Relaxed structures from a DFT study of interstitial Cl at the 30° Shockley partial in Ge (Fd-3m)

They can include metastable forms and reference structures, such as a clean host or a free molecule. Learned potentials proposed many of the starting structures, and made any amorphous part.

The defect in the dipole's cell (ClGe576, charge -1), relaxed in r2SCAN:
577
Lattice="21.4749 -19.7064 0.976 20.3655 19.7064 -0.8394 0 0 16.0607" pbc="T T T"
Ge 12.514 9.427 -0.336
Ge 28.773 10.248 -0.282
Ge 17.225 6.145 -0.163
Ge 26.497 6.957 -0.192
Ge 26.472 9.408 -0.199
Ge 14.854 10.24 -0.214
Ge 14.878 12.711 -0.186
Ge 21.944 2.859 -0.055
Ge 17.279 3.687 -0.095
Ge 24.248 3.682 -0.084
Ge 24.19 6.136 -0.138
Ge 19.547 6.959 -0.135
Ge 19.526 9.417 -0.148
Ge 21.846 10.234 -0.145
Ge 21.852 12.693 -0.113
Ge 17.22 13.521 -0.12
Ge 24.168 13.514 -0.142
Ge 24.206 15.971 -0.075
Ge 17.28 15.983 -0.041
Ge 19.621 16.81 -0.018
Ge 19.744 -0.418 0.085
Ge 15.198 0.404 0.072
Ge 22.042 0.402 0.06
Ge 12.935 -0.43 0.153
Ge 12.97 -2.902 0.286
Ge 26.885 -2.862 0.258
Ge 29.329 -6.947 0.425
Ge 10.747 -6.305 0.46
Ge 31.66 -6.078 0.535
Ge 10.741 -3.898 0.459
Ge 31.664 -3.582 0.456
Ge 8.41 -7.026 0.584
Ge 6.142 -2.894 0.703
Ge 34.047 -2.838 0.915
Ge 6.206 -0.409 0.878
Ge 3.951 0.429 0.977
Ge 41.298 -0.423 1.115
Ge 39.014 0.415 1.178
Ge 4.234 2.888 1.204
Ge 6.603 3.689 1.282
Ge 34.296 -0.4 1.413
Ge 6.649 6.156 1.369
Ge 34.565 3.75 1.503
Ge 34.583 6.19 1.542
Ge 8.998 6.943 1.58
Ge 11.349 10.273 1.644
Ge 32.267 2.953 1.729
Ge 13.712 6.138 1.747
Ge 29.962 6.996 1.665
Ge 29.944 9.438 1.692
Ge 9.601 -0.654 1.793
Ge 11.435 2.811 1.753
Ge 13.755 3.672 1.831
Ge 27.669 6.145 1.802
Ge 16.041 6.96 1.828
Ge 16.029 9.424 1.808
Ge 25.314 10.226 1.817
Ge 25.313 12.676 1.844
Ge 18.458 2.862 1.937
Ge 25.421 2.863 1.924
Ge 20.771 3.68 1.94
Ge 27.719 3.689 1.853
Ge 20.713 6.136 1.882
Ge 23.027 6.954 1.87
Ge 23.002 9.409 1.858
Ge 18.359 10.238 1.856
Ge 18.375 12.7 1.889
Ge 20.702 13.518 1.905
Ge 30.109 -0.37 2.018
Ge 25.544 0.406 2.018
Ge 20.755 15.977 1.98
Ge 23.077 16.808 1.958
Ge 16.285 -0.421 2.133
Ge 23.246 -0.418 2.061
Ge 11.749 0.383 2.132
Ge 18.584 0.407 2.089
Ge 18.762 -16.817 2.196
Ge 21.085 -15.987 2.174
Ge 21.138 -13.528 2.248
Ge 21.067 -3.691 2.208
Ge 16.42 -2.877 2.224
Ge 23.379 -2.873 2.21
Ge 16.523 -12.694 2.307
Ge 23.464 -12.708 2.264
Ge 16.523 -10.243 2.333
Ge 23.481 -10.246 2.296
Ge 18.834 -9.422 2.293
Ge 25.81 -9.43 2.343
Ge 18.812 -6.968 2.279
Ge 25.8 -6.966 2.322
Ge 14.171 -6.168 2.346
Ge 21.124 -6.148 2.268
Ge 14.128 -3.714 2.291
Ge 28.09 -3.672 2.311
Ge 28.127 -6.139 2.402
Ge 9.582 -3.011 2.433
Ge 30.407 -2.801 2.39
Ge 30.494 -10.276 2.51
Ge 11.896 -9.467 2.455
Ge 11.881 -7.027 2.479
Ge 32.27 0.615 2.469
Ge 32.844 -6.947 2.574
Ge 7.255 -6.218 2.61
Ge 7.277 -3.779 2.655
Ge 35.198 -6.171 2.797
Ge 7.581 0.375 2.802
Ge 35.252 -3.707 2.885
Ge 37.618 -2.895 2.96
Ge 2.838 -0.426 2.978
Ge 0.557 0.416 3.041
Ge 37.926 -0.439 3.197
Ge 35.68 0.405 3.313
Ge 7.802 2.824 3.271
Ge 35.708 2.885 3.464
Ge 10.177 6.082 3.624
Ge 33.429 7.006 3.567
Ge 10.173 3.585 3.686
Ge 31.106 3.874 3.688
Ge 31.092 6.282 3.69
Ge 12.512 6.94 3.727
Ge 12.516 9.424 3.681
Ge 28.788 10.235 3.728
Ge 26.506 6.965 3.816
Ge 26.478 9.416 3.813
Ge 14.855 10.237 3.808
Ge 14.877 12.706 3.84
Ge 14.949 2.854 3.883
Ge 28.873 2.885 3.865
Ge 17.271 3.679 3.922
Ge 24.253 3.682 3.927
Ge 17.218 6.14 3.854
Ge 24.199 6.138 3.874
Ge 19.541 6.956 3.88
Ge 19.525 9.416 3.865
Ge 21.845 10.235 3.869
Ge 21.86 12.694 3.899
Ge 17.217 13.518 3.904
Ge 24.179 13.515 3.87
Ge 24.227 15.974 3.935
Ge 28.905 0.414 3.995
Ge 21.95 2.862 3.957
Ge 17.277 15.979 3.989
Ge 19.615 16.807 4.007
Ge 19.789 -0.415 4.087
Ge 26.639 -0.412 4.078
Ge 15.071 0.401 4.119
Ge 22.085 0.406 4.062
Ge 22.221 -16.817 4.173
Ge 17.639 -15.976 4.232
Ge 24.561 -15.986 4.196
Ge 17.593 -3.697 4.232
Ge 24.561 -3.694 4.242
Ge 19.895 -2.87 4.203
Ge 12.765 -0.456 4.231
Ge 17.674 -13.521 4.296
Ge 24.621 -13.525 4.275
Ge 19.988 -12.7 4.266
Ge 26.96 -12.712 4.341
Ge 19.995 -10.243 4.297
Ge 15.366 -9.425 4.35
Ge 22.314 -9.425 4.3
Ge 15.344 -6.975 4.342
Ge 22.293 -6.967 4.285
Ge 17.649 -6.151 4.288
Ge 24.615 -6.152 4.312
Ge 12.97 -2.904 4.308
Ge 26.875 -2.861 4.278
Ge 13.067 -10.27 4.432
Ge 26.988 -10.242 4.366
Ge 29.337 -6.941 4.437
Ge 29.327 -9.426 4.488
Ge 10.699 -6.176 4.483
Ge 31.676 -6.084 4.539
Ge 10.683 -3.713 4.491
Ge 31.687 -3.588 4.467
Ge 8.406 -7.024 4.598
Ge 6.186 -2.925 4.708
Ge 6.405 -0.458 4.824
Ge 34.081 -2.845 4.881
Ge 4.105 0.408 4.942
Ge 32.303 0.655 4.992
Ge 41.255 -0.428 5.18
Ge 4.257 2.878 5.207
Ge 34.455 -0.409 5.274
Ge 38.978 0.412 5.256
Ge 6.618 3.68 5.277
Ge 6.659 6.151 5.373
Ge 34.589 3.782 5.485
Ge 32.288 3.011 5.617
Ge 34.592 6.216 5.553
Ge 9.004 6.942 5.59
Ge 29.949 7.023 5.73
Ge 29.939 9.457 5.734
Ge 11.347 10.277 5.658
Ge 11.404 2.792 5.784
Ge 13.702 6.124 5.768
Ge 27.658 6.159 5.824
Ge 16.035 6.949 5.847
Ge 16.029 9.414 5.825
Ge 25.312 10.225 5.831
Ge 30.248 -0.36 5.937
Ge 18.461 2.864 5.948
Ge 25.411 2.869 5.945
Ge 13.738 3.652 5.852
Ge 27.704 3.705 5.863
Ge 20.714 6.138 5.894
Ge 23.027 6.955 5.879
Ge 23.001 9.408 5.871
Ge 18.36 10.23 5.872
Ge 18.382 12.692 5.903
Ge 25.307 12.674 5.865
Ge 20.709 13.515 5.917
Ge 20.772 3.682 5.951
Ge 20.767 15.975 5.991
Ge 23.092 16.808 5.967
Ge 16.319 -0.422 6.096
Ge 23.216 -0.417 6.104
Ge 18.606 0.409 6.069
Ge 25.504 0.412 6.076
Ge 18.761 -16.817 6.221
Ge 21.084 -15.983 6.198
Ge 21.064 -3.691 6.225
Ge 16.424 -2.878 6.23
Ge 23.374 -2.871 6.228
Ge 21.136 -13.524 6.268
Ge 16.532 -12.682 6.317
Ge 23.462 -12.701 6.283
Ge 16.527 -10.234 6.348
Ge 23.483 -10.239 6.312
Ge 18.837 -9.417 6.31
Ge 18.811 -6.964 6.299
Ge 25.808 -6.957 6.336
Ge 21.123 -6.147 6.286
Ge 14.133 -3.715 6.312
Ge 28.104 -3.656 6.324
Ge 11.574 0.356 6.256
Ge 11.895 -9.465 6.442
Ge 25.814 -9.423 6.361
Ge 11.886 -7.029 6.442
Ge 14.177 -6.169 6.354
Ge 28.14 -6.128 6.413
Ge 30.438 -2.796 6.397
Ge 30.495 -10.277 6.525
Ge 32.838 -6.942 6.593
Ge 7.248 -6.225 6.632
Ge 9.55 -3.001 6.583
Ge 7.255 -3.788 6.704
Ge 35.185 -6.155 6.812
Ge 35.224 -3.684 6.908
Ge 2.915 -0.425 6.939
Ge 7.396 0.412 6.928
Ge 37.59 -2.885 6.978
Ge 0.633 0.417 7.015
Ge 37.766 -0.416 7.239
Ge 9.531 -0.649 7.259
Ge 7.766 2.846 7.305
Ge 35.467 0.441 7.357
Ge 35.66 2.911 7.476
Ge 10.168 6.087 7.644
Ge 33.429 7.016 7.582
Ge 10.155 3.592 7.708
Ge 31.146 3.732 7.685
Ge 31.128 6.184 7.695
Ge 12.507 6.941 7.742
Ge 12.515 9.425 7.694
Ge 28.77 10.254 7.748
Ge 26.49 6.968 7.833
Ge 26.469 9.416 7.829
Ge 14.855 10.238 7.818
Ge 14.88 12.709 7.845
Ge 29.053 0.444 7.945
Ge 14.965 2.853 7.896
Ge 28.865 2.896 7.867
Ge 17.279 3.686 7.936
Ge 24.241 3.687 7.944
Ge 17.225 6.144 7.87
Ge 24.186 6.141 7.891
Ge 19.547 6.958 7.896
Ge 19.527 9.416 7.884
Ge 21.847 10.233 7.886
Ge 21.854 12.692 7.919
Ge 17.222 13.518 7.91
Ge 24.17 13.512 7.889
Ge 21.938 2.861 7.973
Ge 17.281 15.979 7.991
Ge 24.209 15.969 7.958
Ge 19.623 16.808 8.012
Ge 19.734 -0.417 8.111
Ge 26.748 -0.405 8.055
Ge 15.198 0.404 8.102
Ge 22.028 0.405 8.084
Ge 22.24 -16.816 8.182
Ge 17.617 -15.984 8.248
Ge 24.577 -15.988 8.201
Ge 17.583 -3.694 8.248
Ge 19.884 -2.871 8.219
Ge 12.935 -0.43 8.183
Ge 17.662 -13.525 8.312
Ge 24.629 -13.526 8.283
Ge 19.98 -12.704 8.284
Ge 19.994 -10.244 8.312
Ge 22.314 -9.424 8.316
Ge 22.299 -6.964 8.299
Ge 17.638 -6.149 8.305
Ge 24.621 -6.146 8.326
Ge 24.566 -3.686 8.255
Ge 12.97 -2.901 8.317
Ge 26.888 -2.858 8.292
Ge 26.968 -12.72 8.351
Ge 13.049 -10.245 8.449
Ge 26.989 -10.247 8.379
Ge 15.36 -9.428 8.366
Ge 15.333 -6.978 8.36
Ge 29.326 -9.428 8.502
Ge 29.33 -6.942 8.455
Ge 10.748 -6.304 8.491
Ge 10.742 -3.898 8.49
Ge 31.668 -3.584 8.496
Ge 8.409 -7.022 8.614
Ge 31.666 -6.083 8.56
Ge 6.145 -2.897 8.734
Ge 34.043 -2.828 8.914
Ge 6.211 -0.411 8.911
Ge 3.958 0.428 9.01
Ge 41.308 -0.426 9.143
Ge 39.026 0.415 9.205
Ge 4.236 2.887 9.235
Ge 6.605 3.689 9.313
Ge 34.282 -0.378 9.361
Ge 6.65 6.156 9.399
Ge 34.564 3.769 9.524
Ge 34.584 6.207 9.569
Ge 8.998 6.943 9.61
Ge 32.25 3.022 9.723
Ge 29.952 7.018 9.704
Ge 29.94 9.454 9.727
Ge 11.348 10.273 9.671
Ge 9.604 -0.655 9.826
Ge 11.436 2.811 9.784
Ge 13.713 6.138 9.778
Ge 27.659 6.163 9.828
Ge 16.029 9.426 9.841
Ge 25.314 10.227 9.85
Ge 13.755 3.672 9.862
Ge 27.702 3.713 9.876
Ge 20.713 6.137 9.914
Ge 16.041 6.961 9.86
Ge 23.026 6.955 9.902
Ge 23.003 9.409 9.89
Ge 18.359 10.238 9.887
Ge 18.374 12.7 9.921
Ge 25.314 12.677 9.877
Ge 20.702 13.518 9.936
Ge 30.086 -0.372 10.027
Ge 25.52 0.411 10.032
Ge 18.458 2.862 9.968
Ge 25.412 2.869 9.95
Ge 20.77 3.68 9.971
Ge 20.754 15.977 10.012
Ge 23.078 16.806 9.989
Ge 23.229 -0.416 10.079
Ge 18.582 0.407 10.121
Ge 18.767 -16.817 10.225
Ge 21.089 -15.986 10.204
Ge 21.063 -3.691 10.236
Ge 23.372 -2.87 10.237
Ge 16.284 -0.42 10.164
Ge 11.751 0.383 10.164
Ge 21.139 -13.527 10.279
Ge 16.525 -12.687 10.336
Ge 23.465 -12.707 10.295
Ge 23.482 -10.245 10.326
Ge 18.835 -9.42 10.322
Ge 18.812 -6.966 10.309
Ge 21.124 -6.147 10.297
Ge 14.128 -3.712 10.322
Ge 28.086 -3.67 10.344
Ge 16.42 -2.876 10.255
Ge 32.251 0.665 10.314
Ge 16.524 -10.238 10.362
Ge 25.811 -9.429 10.374
Ge 25.8 -6.964 10.352
Ge 14.172 -6.166 10.377
Ge 28.129 -6.138 10.434
Ge 30.406 -2.801 10.425
Ge 30.494 -10.276 10.541
Ge 11.895 -9.462 10.489
Ge 11.881 -7.023 10.512
Ge 9.584 -3.012 10.465
Ge 32.843 -6.947 10.604
Ge 7.256 -6.219 10.644
Ge 7.279 -3.78 10.688
Ge 35.192 -6.156 10.817
Ge 7.584 0.374 10.835
Ge 35.231 -3.688 10.914
Ge 37.606 -2.894 10.982
Ge 2.84 -0.427 11.009
Ge 0.559 0.416 11.069
Ge 37.9 -0.436 11.199
Ge 35.643 0.394 11.295
Ge 7.803 2.824 11.302
Ge 35.695 2.878 11.477
Ge 33.427 7.003 11.599
Ge 10.174 3.586 11.717
Ge 31.096 3.877 11.716
Ge 10.177 6.083 11.655
Ge 31.088 6.283 11.718
Ge 12.515 9.427 11.712
Ge 12.512 6.942 11.757
Ge 26.477 9.417 11.846
Ge 14.852 10.247 11.836
Ge 28.789 10.234 11.768
Ge 14.95 2.854 11.915
Ge 28.856 2.897 11.873
Ge 17.218 6.14 11.885
Ge 24.199 6.138 11.906
Ge 19.541 6.956 11.912
Ge 26.505 6.967 11.852
Ge 19.525 9.416 11.897
Ge 21.846 10.235 11.901
Ge 14.869 12.72 11.868
Ge 21.859 12.694 11.931
Ge 17.212 13.522 11.932
Ge 24.179 13.514 11.902
Ge 28.861 0.434 11.987
Ge 21.949 2.861 11.988
Ge 17.272 3.679 11.954
Ge 24.252 3.683 11.96
Ge 17.265 15.983 12.017
Ge 24.227 15.974 11.967
Ge 19.605 16.809 12.034
Ge 19.789 -0.415 12.118
Ge 26.609 -0.41 12.083
Ge 22.085 0.406 12.093
Ge 22.221 -16.817 12.204
Ge 24.561 -15.987 12.227
Ge 19.894 -2.871 12.234
Ge 15.073 0.402 12.152
Ge 17.63 -15.983 12.255
Ge 17.669 -13.526 12.324
Ge 24.62 -13.525 12.306
Ge 19.984 -12.704 12.296
Ge 19.992 -10.246 12.327
Ge 22.311 -9.428 12.33
Ge 22.291 -6.969 12.314
Ge 17.649 -6.151 12.318
Ge 24.611 -6.154 12.342
Ge 17.593 -3.697 12.262
Ge 24.552 -3.695 12.268
Ge 12.971 -2.904 12.34
Ge 26.862 -2.858 12.304
Ge 12.767 -0.456 12.263
Ge 26.96 -12.713 12.371
Ge 26.987 -10.243 12.396
Ge 15.365 -9.426 12.381
Ge 15.344 -6.975 12.372
Ge 13.067 -10.272 12.463
Ge 29.326 -9.427 12.518
Ge 29.336 -6.943 12.47
Ge 10.7 -6.176 12.517
Ge 10.684 -3.713 12.523
Ge 31.684 -3.593 12.501
Ge 8.407 -7.024 12.635
Ge 31.676 -6.087 12.57
Ge 6.186 -2.925 12.74
Ge 32.287 0.609 12.835
Ge 34.071 -2.829 12.917
Ge 6.404 -0.458 12.856
Ge 4.103 0.408 12.973
Ge 41.237 -0.425 13.198
Ge 4.256 2.877 13.238
Ge 34.439 -0.393 13.274
Ge 38.954 0.413 13.269
Ge 6.617 3.68 13.307
Ge 6.658 6.151 13.403
Ge 34.575 3.751 13.511
Ge 32.282 2.942 13.608
Ge 34.586 6.191 13.58
Ge 9.003 6.943 13.62
Ge 11.347 10.279 13.688
Ge 11.404 2.793 13.814
Ge 13.701 6.126 13.798
Ge 29.958 7.002 13.772
Ge 29.944 9.442 13.77
Ge 30.233 -0.38 13.886
Ge 13.738 3.654 13.883
Ge 27.709 3.699 13.893
Ge 20.716 6.137 13.925
Ge 27.661 6.152 13.855
Ge 16.034 6.952 13.875
Ge 23.029 6.953 13.913
Ge 16.027 9.419 13.853
Ge 23.001 9.407 13.903
Ge 18.358 10.233 13.901
Ge 25.313 10.223 13.866
Ge 18.378 12.696 13.932
Ge 25.308 12.672 13.898
Ge 20.706 13.517 13.947
Ge 18.463 2.863 13.98
Ge 25.415 2.865 13.976
Ge 20.774 3.681 13.984
Ge 20.761 15.977 14.018
Ge 23.087 16.809 13.995
Ge 16.323 -0.422 14.129
Ge 23.221 -0.419 14.134
Ge 18.612 0.408 14.103
Ge 25.51 0.408 14.106
Ge 18.751 -16.819 14.248
Ge 21.076 -15.986 14.226
Ge 21.132 -13.527 14.297
Ge 16.525 -12.693 14.346
Ge 23.458 -12.704 14.313
Ge 23.479 -10.244 14.342
Ge 18.834 -9.423 14.34
Ge 18.809 -6.968 14.329
Ge 21.121 -6.149 14.316
Ge 14.135 -3.717 14.344
Ge 21.064 -3.693 14.255
Ge 28.086 -3.671 14.344
Ge 16.425 -2.878 14.262
Ge 23.373 -2.874 14.259
Ge 11.574 0.357 14.287
Ge 16.523 -10.242 14.377
Ge 25.808 -9.429 14.391
Ge 25.801 -6.965 14.366
Ge 14.178 -6.171 14.385
Ge 28.129 -6.139 14.444
Ge 30.408 -2.81 14.41
Ge 11.897 -9.471 14.475
Ge 11.886 -7.033 14.474
Ge 30.495 -10.276 14.555
Ge 32.835 -6.94 14.63
Ge 9.549 -3 14.613
Ge 7.247 -6.224 14.665
Ge 7.255 -3.787 14.736
Ge 35.18 -6.143 14.845
Ge 35.217 -3.669 14.948
Ge 37.586 -2.877 15.009
Ge 2.902 -0.423 14.966
Ge 0.615 0.416 15.04
Ge 7.395 0.414 14.958
Ge 9.53 -0.648 15.288
Ge 37.757 -0.407 15.262
Ge 7.766 2.847 15.336
Ge 35.453 0.425 15.411
Ge 35.654 2.896 15.508
Ge 33.43 6.995 15.612
Cl 32.279 -0.403 15.665
Ge 10.154 3.593 15.738
Ge 31.166 3.649 15.719
Ge 10.168 6.088 15.674
Ge 31.143 6.123 15.726
Ge 12.506 6.943 15.773
Ge 14.965 2.854 15.926
Ge 28.866 2.868 15.895
Ge 29.064 0.419 15.951
Ge 26.755 -0.407 16.092
Ge 22.234 -16.817 16.211
Ge 24.572 -15.989 16.23
Ge 17.608 -15.988 16.278
Ge 17.66 -13.53 16.342
Ge 24.626 -13.528 16.313
Ge 19.977 -12.706 16.314
Ge 19.993 -10.247 16.343
Ge 22.312 -9.426 16.347
Ge 22.297 -6.967 16.33
Ge 17.637 -6.152 16.335
Ge 17.585 -3.696 16.28
Ge 24.567 -3.69 16.286
Ge 19.887 -2.873 16.251
Ge 26.966 -12.722 16.381
Ge 26.987 -10.251 16.409
Ge 15.358 -9.436 16.397
Ge 15.332 -6.984 16.39
Ge 24.618 -6.15 16.357
Ge 13.049 -10.261 16.479
Ge 29.323 -9.43 16.532
